Relaxed structures from a DFT study of Zr substituting for Ni at the Σ5 (210)[001] symmetric tilt grain boundary in CsCl-type NiAl

They can include metastable forms and reference structures, such as a clean host or a free molecule. Learned potentials proposed many of the starting structures, and made any amorphous part.

A periodic cell (88 Al, 87 Ni and 1 Zr atoms), relaxed in r2SCAN with the first 24 atoms held:
176
Lattice="5.7275 6.4036 0 -5.7275 6.4036 0 0 0 28.8485" pbc="T T T"
Al -2.148 4.396 0.746
Al 0.716 4.396 0.746
Al 3.58 4.396 0.746
Al 0.716 10.8 0.746
Ni -3.58 6.177 1.605
Ni -0.716 6.177 1.605
Ni 2.148 6.177 1.605
Ni 5.012 6.177 1.605
Al 0.716 1.721 1.888
Al -2.148 8.125 1.888
Al 0.716 8.125 1.888
Al 3.58 8.125 1.888
Ni -2.148 4.043 27.233
Ni 0.716 4.044 27.233
Ni 3.58 4.043 27.233
Ni 0.716 10.447 27.233
Al -0.716 2.226 28.099
Al -3.58 8.63 28.099
Al -0.716 8.63 28.099
Al 2.148 8.63 28.099
Ni -5.012 6.721 28.502
Ni -2.148 6.721 28.502
Ni 0.716 6.721 28.502
Ni 3.58 6.721 28.502
Ni -0.718 3.612 2.63
Ni 2.147 3.611 2.63
Ni -0.714 10.014 2.631
Ni 2.148 10.014 2.628
Al -2.15 5.531 3.381
Al 0.715 5.529 3.379
Al 3.581 5.527 3.379
Al 0.716 11.933 3.38
Ni -0.72 1.102 3.914
Ni -3.584 7.509 3.922
Ni -0.715 7.506 3.918
Ni 2.15 7.504 3.914
Al -2.15 2.977 4.56
Al 0.709 2.978 4.557
Al -2.148 9.378 4.558
Al 0.718 9.378 4.56
Ni 2.146 4.867 5.247
Ni -0.715 11.266 5.248
Ni -3.584 4.868 5.254
Ni -0.72 4.872 5.251
Al -5.017 6.799 5.854
Al -2.153 6.803 5.853
Al 0.717 6.802 5.853
Al 3.58 6.799 5.852
Ni -0.722 2.301 6.454
Ni -3.591 8.71 6.451
Ni -0.713 8.705 6.454
Ni 2.15 8.703 6.456
Al -2.15 4.224 7.148
Al 0.706 4.228 7.143
Al 3.578 4.226 7.141
Al 0.714 10.623 7.153
Ni -3.588 6.146 7.788
Ni 2.15 6.15 7.782
Ni 5.007 6.144 7.786
Ni -0.721 6.157 7.78
Al 0.708 1.669 8.387
Al -2.167 8.083 8.373
Al 0.718 8.078 8.391
Al 3.582 8.073 8.39
Ni 2.14 3.586 9.026
Ni -0.718 3.595 9.063
Ni -0.734 9.999 9.057
Ni 2.156 9.992 9.063
Al -2.148 5.502 9.704
Al 0.715 5.495 9.692
Al 3.569 5.488 9.727
Al 0.712 11.897 9.705
Ni -0.71 1.033 10.307
Ni -3.585 7.433 10.306
Ni 2.17 7.432 10.308
Ni -0.771 7.471 10.255
Al 0.716 2.952 10.945
Al 0.723 9.352 10.941
Al -2.154 2.927 10.966
Al -2.173 9.374 10.976
Ni -3.552 4.823 11.652
Ni -0.735 4.804 11.664
Ni -0.693 11.217 11.678
Ni 2.103 4.861 11.751
Al 0.614 6.789 12.054
Al -4.993 6.746 12.203
Al 3.629 6.738 12.228
Al -2.15 6.78 12.247
Ni -0.734 2.243 12.802
Ni -3.623 8.637 12.79
Ni 2.136 8.61 12.839
Ni -0.682 8.665 12.784
Al -2.147 4.135 13.64
Al 0.776 10.533 13.64
Al 0.638 4.026 13.653
Zr 3.603 4.115 13.909
Ni -0.661 6.072 14.035
Ni -3.561 6.074 14.065
Ni 5.157 6.151 14.074
Al 1.89 6.321 14.167
Al -0.756 1.988 15.208
Al -3.635 8.373 15.191
Al -0.623 8.385 15.18
Al 2.177 8.61 15.3
Ni -2.096 6.627 16.023
Ni 3.485 6.559 15.956
Ni -4.997 6.639 16.07
Ni 0.703 6.662 16.133
Al -0.717 4.672 16.323
Al 2.081 4.636 16.43
Al -3.551 4.723 16.368
Al -0.661 11.109 16.383
Ni -2.128 9.223 16.967
Ni 0.668 2.745 17.122
Ni -2.122 2.782 17.131
Ni 0.73 9.195 17.158
Al -0.74 0.831 17.822
Al -3.552 7.274 17.826
Al -0.749 7.295 17.868
Al 2.17 7.268 17.858
Ni -2.131 5.298 18.386
Ni 0.697 5.3 18.38
Ni 3.572 5.288 18.384
Ni 0.73 11.697 18.378
Al 2.152 3.4 19.011
Al -0.734 9.818 19.027
Al -0.712 3.41 19.05
Al 2.162 9.822 19.052
Ni 0.72 1.5 19.701
Ni -2.162 7.917 19.741
Ni 0.715 7.923 19.716
Ni 3.592 7.916 19.713
Al -3.575 5.97 20.323
Al -0.717 5.978 20.332
Al 2.147 5.974 20.322
Al 5.012 5.969 20.32
Ni 0.725 4.07 20.929
Ni 3.572 4.055 20.936
Ni 0.711 10.47 20.93
Ni -2.14 4.068 20.954
Al -0.709 2.129 21.616
Al -3.588 8.533 21.622
Al -0.716 8.534 21.62
Al 2.151 8.536 21.617
Ni 3.582 6.594 22.247
Ni -5.012 6.593 22.256
Ni -2.15 6.588 22.272
Ni 0.719 6.602 22.256
Al -3.584 4.672 22.876
Al -0.707 4.675 22.877
Al 2.149 4.677 22.877
Al -0.719 11.078 22.874
Ni -2.143 2.741 23.527
Ni 0.717 2.738 23.534
Ni -2.15 9.138 23.533
Ni 0.716 9.141 23.531
Al -0.717 0.834 24.175
Al -3.583 7.238 24.18
Al -0.713 7.239 24.179
Al 2.152 7.24 24.174
Ni -2.148 5.327 24.803
Ni 0.719 5.326 24.806
Ni 3.581 5.326 24.81
Ni 0.714 11.727 24.805
Al -0.715 3.396 25.403
Al 2.148 3.396 25.404
Al -0.715 9.799 25.403
Al 2.149 9.798 25.402
Ni 0.716 1.507 26.114
Ni -2.148 7.912 26.111
Ni 0.718 7.91 26.114
Ni 3.581 7.912 26.112
Al -3.58 5.967 26.734
Al -0.716 5.967 26.735
Al 2.149 5.968 26.735
Al 5.012 5.967 26.735

A periodic cell (88 Al and 88 Ni atoms), relaxed in r2SCAN with the first 24 atoms held:
176
Lattice="5.7275 6.4036 0 -5.7275 6.4036 0 0 0 28.8485" pbc="T T T"
Al -2.148 4.396 0.746
Al 0.716 4.396 0.746
Al 3.58 4.396 0.746
Al 0.716 10.8 0.746
Ni -3.58 6.177 1.605
Ni -0.716 6.177 1.605
Ni 2.148 6.177 1.605
Ni 5.012 6.177 1.605
Al 0.716 1.721 1.888
Al -2.148 8.125 1.888
Al 0.716 8.125 1.888
Al 3.58 8.125 1.888
Ni -2.148 4.043 27.233
Ni 0.716 4.044 27.233
Ni 3.58 4.043 27.233
Ni 0.716 10.447 27.233
Al -0.716 2.226 28.099
Al -3.58 8.63 28.099
Al -0.716 8.63 28.099
Al 2.148 8.63 28.099
Ni -5.012 6.721 28.502
Ni -2.148 6.721 28.502
Ni 0.716 6.721 28.502
Ni 3.58 6.721 28.502
Ni -0.718 3.613 2.635
Ni 2.147 3.615 2.635
Ni -0.715 10.018 2.636
Ni 2.148 10.016 2.634
Al -2.15 5.538 3.389
Al 0.713 5.539 3.388
Al 3.58 5.539 3.387
Al 0.718 11.942 3.389
Ni -0.716 1.113 3.923
Ni -3.58 7.52 3.928
Ni -0.718 7.516 3.923
Ni 2.145 7.516 3.922
Al -2.15 2.989 4.575
Al 0.713 2.992 4.572
Al -2.148 9.397 4.572
Al 0.714 9.394 4.575
Ni -3.58 4.883 5.269
Ni -0.722 4.887 5.265
Ni 2.144 4.894 5.262
Ni -0.714 11.294 5.263
Al -5.011 6.825 5.873
Al -2.151 6.823 5.874
Al 0.71 6.829 5.872
Al 3.577 6.83 5.872
Ni -0.716 2.331 6.475
Ni -3.58 8.735 6.472
Ni -0.724 8.736 6.478
Ni 2.143 8.735 6.479
Al -2.147 4.257 7.18
Al 0.711 4.265 7.166
Al 3.576 4.268 7.162
Al 0.707 10.664 7.174
Ni -3.583 6.18 7.822
Ni -0.722 6.193 7.819
Ni 2.139 6.202 7.814
Ni 5.01 6.198 7.813
Al 0.727 1.715 8.412
Al -2.162 8.114 8.418
Al 0.699 8.127 8.417
Al 3.579 8.131 8.417
Ni 2.147 3.638 9.056
Ni -0.69 3.655 9.104
Ni -0.747 10.057 9.092
Ni 2.13 10.057 9.094
Al 3.56 5.552 9.735
Al -2.149 5.538 9.754
Al 0.735 5.544 9.761
Al 0.694 11.948 9.756
Ni -0.679 1.099 10.309
Ni -0.755 7.481 10.33
Ni 2.123 7.505 10.315
Ni -3.58 7.453 10.372
Al -2.16 3.01 10.965
Al 0.745 2.999 10.985
Al -2.175 9.408 10.981
Al 0.693 9.405 10.976
Ni -3.614 4.877 11.701
Ni -0.687 4.853 11.705
Ni -0.773 11.265 11.709
Ni 2.199 4.886 11.862
Al 3.624 6.877 12.12
Al 0.665 6.858 12.199
Al -5.026 6.82 12.31
Al -2.139 6.789 12.32
Ni -0.744 2.324 12.799
Ni -3.557 8.695 12.797
Ni -0.747 8.741 12.786
Ni 2.135 8.72 12.829
Al 0.716 4.025 13.703
Al -2.16 4.174 13.675
Al 0.61 10.586 13.681
Ni 4.884 6.12 14.025
Ni -0.617 6.035 14.062
Ni -3.602 6.06 14.085
Al 2.283 6.116 14.146
Ni 3.502 3.958 14.191
Al -0.717 8.408 15.136
Al -0.742 1.984 15.167
Al -3.553 8.393 15.163
Al 2.138 8.555 15.237
Ni -5.06 6.619 15.998
Ni -2.097 6.601 16.002
Ni 0.794 6.624 16.008
Ni 3.529 6.63 16.068
Al -3.586 4.707 16.325
Al -0.685 4.666 16.302
Al -0.749 11.07 16.255
Al 2.162 4.6 16.389
Ni 0.702 2.745 17.072
Ni -2.136 2.799 17.091
Ni -2.123 9.152 17.056
Ni 0.694 9.195 17.086
Al -0.715 0.852 17.826
Al -3.575 7.237 17.78
Al -0.704 7.248 17.805
Al 2.141 7.277 17.848
Ni -2.133 5.277 18.345
Ni 0.728 5.275 18.344
Ni 0.694 11.678 18.331
Ni 3.584 5.284 18.363
Al -0.703 3.401 19.015
Al 2.157 3.385 19
Al -0.729 9.801 19.009
Al 2.144 9.816 19.012
Ni 0.732 1.494 19.686
Ni -2.151 7.881 19.695
Ni 0.705 7.912 19.698
Ni 3.584 7.918 19.7
Al -3.581 5.955 20.288
Al -0.711 5.96 20.298
Al 2.15 5.968 20.303
Al 5.012 5.966 20.302
Ni -2.144 4.056 20.913
Ni 0.729 4.059 20.913
Ni 3.577 4.059 20.914
Ni 0.709 10.461 20.916
Al -0.707 2.126 21.599
Al -3.576 8.526 21.599
Al -0.721 8.527 21.601
Al 2.147 8.532 21.601
Ni -5.007 6.588 22.231
Ni -2.149 6.584 22.236
Ni 0.716 6.593 22.235
Ni 3.581 6.596 22.238
Al -3.58 4.668 22.858
Al -0.711 4.67 22.858
Al 2.15 4.673 22.861
Al -0.717 11.076 22.86
Ni -2.144 2.735 23.514
Ni 0.72 2.735 23.52
Ni -2.148 9.14 23.517
Ni 0.714 9.138 23.52
Al -0.713 0.832 24.163
Al -3.579 7.234 24.163
Al -0.716 7.235 24.163
Al 2.149 7.237 24.164
Ni -2.147 5.322 24.793
Ni 0.717 5.323 24.796
Ni 3.581 5.324 24.799
Ni 0.717 11.724 24.794
Al -0.715 3.393 25.395
Al 2.149 3.394 25.396
Al -0.716 9.797 25.396
Al 2.149 9.796 25.395
Ni 0.718 1.505 26.107
Ni -2.148 7.909 26.106
Ni 0.716 7.909 26.106
Ni 3.581 7.908 26.106
Al -3.579 5.966 26.727
Al -0.716 5.967 26.728
Al 2.148 5.967 26.729
Al 5.013 5.967 26.729

A slab (88 Al, 87 Ni and 1 Zr atoms), relaxed in r2SCAN with the first 24 atoms held:
176
Lattice="5.7275 6.4036 0 -5.7275 6.4036 0 0 0 40.62" pbc="T T F"
Ni -2.148 4.039 18.481
Ni 0.717 4.04 18.481
Ni 3.581 4.039 18.481
Ni 0.717 10.443 18.481
Al -0.716 2.218 19.343
Al -3.579 8.622 19.343
Al -0.715 8.622 19.343
Al 2.149 8.622 19.343
Ni -5.011 6.712 19.749
Ni -2.147 6.712 19.749
Ni 0.717 6.712 19.749
Ni 3.58 6.712 19.749
Al -2.148 4.391 20.841
Al 0.717 4.391 20.841
Al 3.581 4.391 20.841
Al 0.717 10.795 20.841
Ni -3.579 6.17 21.699
Ni -0.716 6.17 21.699
Ni 2.149 6.17 21.699
Ni 5.013 6.17 21.699
Al 0.717 1.718 21.979
Al -2.147 8.121 21.979
Al 0.717 8.121 21.979
Al 3.58 8.121 21.979
Al -0.721 1.966 6.499
Al -3.585 8.37 6.499
Al -0.722 8.37 6.499
Al 2.142 8.37 6.499
Ni -5.017 6.618 7.209
Ni -2.153 6.618 7.209
Ni 0.71 6.618 7.209
Ni 3.574 6.618 7.209
Al -3.585 4.709 7.62
Al -0.721 4.709 7.619
Al 2.142 4.709 7.62
Al -0.721 11.112 7.619
Ni -2.153 2.816 8.29
Ni 0.711 2.816 8.29
Ni -2.154 9.22 8.29
Ni 0.71 9.219 8.29
Al -0.72 0.849 9.042
Al -3.584 7.252 9.042
Al -0.721 7.252 9.042
Al 2.143 7.252 9.042
Ni -2.152 5.291 9.627
Ni 0.712 5.291 9.627
Ni 3.576 5.291 9.627
Ni 0.712 11.695 9.627
Al -0.719 3.386 10.252
Al 2.144 3.386 10.252
Al -0.72 9.79 10.252
Al 2.144 9.79 10.252
Ni 0.712 1.476 10.947
Ni -2.151 7.879 10.948
Ni 0.712 7.879 10.947
Ni 3.576 7.879 10.947
Al -3.583 5.948 11.554
Al -0.719 5.948 11.554
Al 2.145 5.948 11.554
Al 5.009 5.948 11.554
Ni -2.15 4.03 12.175
Ni 0.714 4.03 12.176
Ni 3.578 4.03 12.176
Ni 0.714 10.433 12.176
Al -0.718 2.105 12.847
Al -3.582 8.509 12.847
Al -0.718 8.509 12.847
Al 2.146 8.509 12.847
Ni -5.013 6.575 13.492
Ni -2.149 6.575 13.492
Ni 0.715 6.574 13.492
Ni 3.578 6.575 13.492
Al -3.581 4.658 14.109
Al -0.717 4.658 14.109
Al 2.147 4.658 14.109
Al -0.717 11.062 14.109
Ni -2.148 2.729 14.76
Ni 0.715 2.729 14.76
Ni -2.148 9.133 14.76
Ni 0.716 9.133 14.76
Al -0.716 0.828 15.414
Al -3.58 7.232 15.414
Al -0.716 7.232 15.414
Al 2.147 7.232 15.414
Ni -2.148 5.319 16.037
Ni 0.716 5.319 16.037
Ni 3.58 5.319 16.038
Ni 0.716 11.723 16.038
Al -0.716 3.388 16.643
Al 2.148 3.388 16.643
Al -0.716 9.791 16.643
Al 2.148 9.791 16.643
Ni 0.716 1.502 17.354
Ni -2.147 7.905 17.354
Ni 0.716 7.905 17.354
Ni 3.58 7.905 17.354
Al -3.579 5.962 17.973
Al -0.716 5.962 17.973
Al 2.148 5.962 17.973
Al 5.012 5.962 17.974
Ni -0.715 3.609 22.731
Ni 2.149 3.61 22.729
Ni -0.715 10.015 22.732
Ni 2.15 10.013 22.729
Al -2.148 5.534 23.485
Al 0.717 5.534 23.485
Al 3.579 5.536 23.484
Al 0.718 11.939 23.484
Ni -0.716 1.114 24.015
Ni -3.578 7.518 24.01
Ni -0.716 7.517 24.009
Ni 2.147 7.518 24.009
Al -2.15 2.99 24.673
Al 0.718 2.989 24.673
Al -2.147 9.394 24.671
Al 0.716 9.394 24.671
Ni -3.582 4.887 25.37
Ni -0.716 4.884 25.366
Ni 2.149 4.887 25.369
Ni -0.716 11.292 25.365
Al -5.009 6.833 25.957
Al -2.147 6.83 25.956
Al 0.714 6.83 25.956
Al 3.576 6.833 25.956
Ni -0.717 2.334 26.582
Ni -3.571 8.739 26.583
Ni -0.717 8.737 26.576
Ni 2.138 8.739 26.584
Al -2.153 4.253 27.271
Al 0.719 4.253 27.271
Al 3.585 4.257 27.277
Al 0.708 10.66 27.277
Ni -3.577 6.196 27.889
Ni -0.717 6.185 27.887
Ni 2.142 6.196 27.889
Ni 5.01 6.198 27.876
Al 0.724 1.713 28.511
Al -2.138 8.119 28.52
Al 0.703 8.119 28.52
Al 3.568 8.117 28.512
Ni -0.718 3.616 29.188
Ni 2.156 3.626 29.201
Ni -0.718 10.03 29.233
Ni 2.135 10.03 29.201
Al -2.147 5.547 29.807
Al 0.711 5.547 29.807
Al 3.578 5.55 29.807
Al 0.713 11.953 29.807
Ni -0.719 1.088 30.397
Ni -3.562 7.471 30.417
Ni 2.125 7.472 30.418
Ni -0.718 7.461 30.451
Al -2.153 2.989 31.117
Al 0.715 2.989 31.117
Al -2.155 9.392 31.155
Al 0.717 9.392 31.155
Ni -3.557 4.896 31.712
Ni -0.719 4.919 31.714
Ni 2.119 4.896 31.712
Ni -0.72 11.332 31.749
Al -4.999 6.855 32.287
Al 3.56 6.855 32.288
Al -2.158 6.884 32.403
Al 0.719 6.884 32.405
Ni -0.719 2.367 33.037
Ni 2.1 2.373 33.028
Ni -0.72 8.793 33.021
Ni 2.189 8.778 33.026
Al -2.146 4.283 33.749
Al 0.707 4.284 33.749
Al 3.577 4.27 33.748
Al 0.711 10.672 33.747
Ni -3.685 6.202 34.124
Ni -0.721 6.192 34.135
Ni 2.245 6.203 34.126
Zr 5.01 6.71 34.648

A slab (88 Al, 87 Ni and 1 Zr atoms), relaxed in r2SCAN with the first 24 atoms held:
176
Lattice="5.7275 6.4036 0 -5.7275 6.4036 0 0 0 40.62" pbc="T T F"
Ni -2.148 4.039 18.481
Ni 0.717 4.04 18.481
Ni 3.581 4.039 18.481
Ni 0.717 10.443 18.481
Al -0.716 2.218 19.343
Al -3.579 8.622 19.343
Al -0.715 8.622 19.343
Al 2.149 8.622 19.343
Ni -5.011 6.712 19.749
Ni -2.147 6.712 19.749
Ni 0.717 6.712 19.749
Ni 3.58 6.712 19.749
Al -2.148 4.391 20.841
Al 0.717 4.391 20.841
Al 3.581 4.391 20.841
Al 0.717 10.795 20.841
Ni -3.579 6.17 21.699
Ni -0.716 6.17 21.699
Ni 2.149 6.17 21.699
Ni 5.013 6.17 21.699
Al 0.717 1.718 21.979
Al -2.147 8.121 21.979
Al 0.717 8.121 21.979
Al 3.58 8.121 21.979
Al -0.721 1.965 6.5
Al -3.585 8.368 6.499
Al -0.721 8.368 6.499
Al 2.143 8.368 6.499
Ni -5.017 6.617 7.21
Ni -2.153 6.617 7.21
Ni 0.71 6.617 7.21
Ni 3.575 6.617 7.21
Al -3.585 4.708 7.62
Al -0.721 4.708 7.62
Al 2.142 4.708 7.62
Al -0.721 11.111 7.62
Ni -2.153 2.815 8.291
Ni 0.711 2.815 8.291
Ni -2.154 9.218 8.291
Ni 0.71 9.218 8.291
Al -0.72 0.848 9.043
Al -3.584 7.251 9.043
Al -0.721 7.251 9.043
Al 2.143 7.251 9.042
Ni -2.152 5.29 9.627
Ni 0.712 5.29 9.627
Ni 3.576 5.29 9.627
Ni 0.712 11.694 9.627
Al -0.72 3.385 10.253
Al 2.144 3.385 10.253
Al -0.719 9.789 10.253
Al 2.144 9.789 10.253
Ni 0.712 1.475 10.948
Ni -2.151 7.878 10.948
Ni 0.712 7.878 10.948
Ni 3.576 7.878 10.948
Al -3.582 5.947 11.554
Al -0.719 5.947 11.554
Al 2.145 5.947 11.554
Al 5.009 5.947 11.554
Ni -2.15 4.029 12.176
Ni 0.714 4.029 12.176
Ni 3.578 4.029 12.176
Ni 0.714 10.432 12.176
Al -0.718 2.105 12.847
Al -3.582 8.508 12.848
Al -0.718 8.508 12.848
Al 2.146 8.508 12.848
Ni -5.013 6.574 13.492
Ni -2.149 6.574 13.492
Ni 0.715 6.574 13.492
Ni 3.579 6.574 13.492
Al -3.581 4.658 14.11
Al -0.717 4.658 14.11
Al 2.147 4.658 14.11
Al -0.717 11.061 14.11
Ni -2.148 2.729 14.76
Ni 0.715 2.729 14.76
Ni -2.148 9.132 14.76
Ni 0.715 9.133 14.76
Al -0.716 0.828 15.414
Al -3.58 7.231 15.414
Al -0.716 7.231 15.415
Al 2.148 7.231 15.414
Ni -2.148 5.319 16.038
Ni 0.716 5.318 16.038
Ni 3.58 5.319 16.038
Ni 0.716 11.722 16.038
Al -0.716 3.388 16.643
Al 2.148 3.388 16.643
Al -0.716 9.791 16.643
Al 2.148 9.791 16.643
Ni 0.716 1.501 17.354
Ni -2.148 7.905 17.354
Ni 0.716 7.905 17.354
Ni 3.58 7.905 17.354
Al -3.579 5.962 17.973
Al -0.716 5.962 17.974
Al 2.148 5.962 17.973
Al 5.012 5.962 17.974
Ni -0.715 3.61 22.732
Ni 2.148 3.61 22.732
Ni -0.715 10.012 22.73
Ni 2.15 10.013 22.732
Al -2.148 5.534 23.484
Al 0.718 5.534 23.484
Al 3.582 5.534 23.484
Al 0.715 11.938 23.484
Ni -0.716 1.116 24.007
Ni -3.584 7.518 24.011
Ni -0.716 7.514 24.011
Ni 2.152 7.517 24.012
Al -2.146 2.99 24.675
Al 0.714 2.99 24.675
Al -2.149 9.39 24.67
Al 0.718 9.39 24.67
Ni -3.584 4.886 25.366
Ni -0.716 4.887 25.364
Ni 2.152 4.886 25.366
Ni -0.716 11.281 25.364
Al -5.019 6.831 25.956
Al -2.154 6.828 25.953
Al 0.721 6.828 25.953
Al 3.586 6.831 25.956
Ni -0.717 2.338 26.593
Ni -3.582 8.739 26.588
Ni -0.716 8.729 26.571
Ni 2.149 8.739 26.588
Al 3.584 4.25 27.274
Al -2.151 4.251 27.276
Al 0.717 4.251 27.276
Al 0.709 10.653 27.274
Ni -3.595 6.187 27.877
Ni -0.717 6.197 27.868
Ni 2.16 6.186 27.877
Ni 5.01 6.184 27.89
Al 0.706 1.709 28.524
Al -2.149 8.112 28.51
Al 0.714 8.112 28.511
Al 3.586 8.113 28.525
Ni -0.718 3.61 29.213
Ni 2.175 3.611 29.209
Ni -0.718 10.023 29.216
Ni 2.117 10.014 29.21
Al -2.15 5.542 29.77
Al 0.712 5.542 29.77
Al 3.595 5.556 29.821
Al 0.696 11.96 29.82
Ni -3.589 7.476 30.407
Ni -0.72 7.507 30.418
Ni 2.151 7.475 30.407
Ni -0.719 1.063 30.485
Al -2.178 2.977 31.132
Al 0.739 2.977 31.131
Al -2.112 9.407 31.192
Al 0.674 9.406 31.192
Ni -3.592 4.915 31.66
Ni -0.72 4.856 31.669
Ni 2.152 4.915 31.66
Ni -0.719 11.368 31.795
Al -2.159 6.802 32.236
Al 0.719 6.802 32.236
Al -4.955 6.93 32.436
Al 3.515 6.93 32.437
Ni -0.719 2.403 33.003
Ni -3.498 8.852 33.077
Ni 2.058 8.851 33.078
Al -2.156 4.266 33.718
Al 0.716 4.267 33.719
Al 3.395 4.551 33.786
Zr -0.72 8.624 33.84
Al 0.893 10.954 33.787
Ni -0.722 6.146 34.058
Ni 5.008 6.273 34.137
Ni -3.307 6.4 34.154
Ni 1.866 6.399 34.155
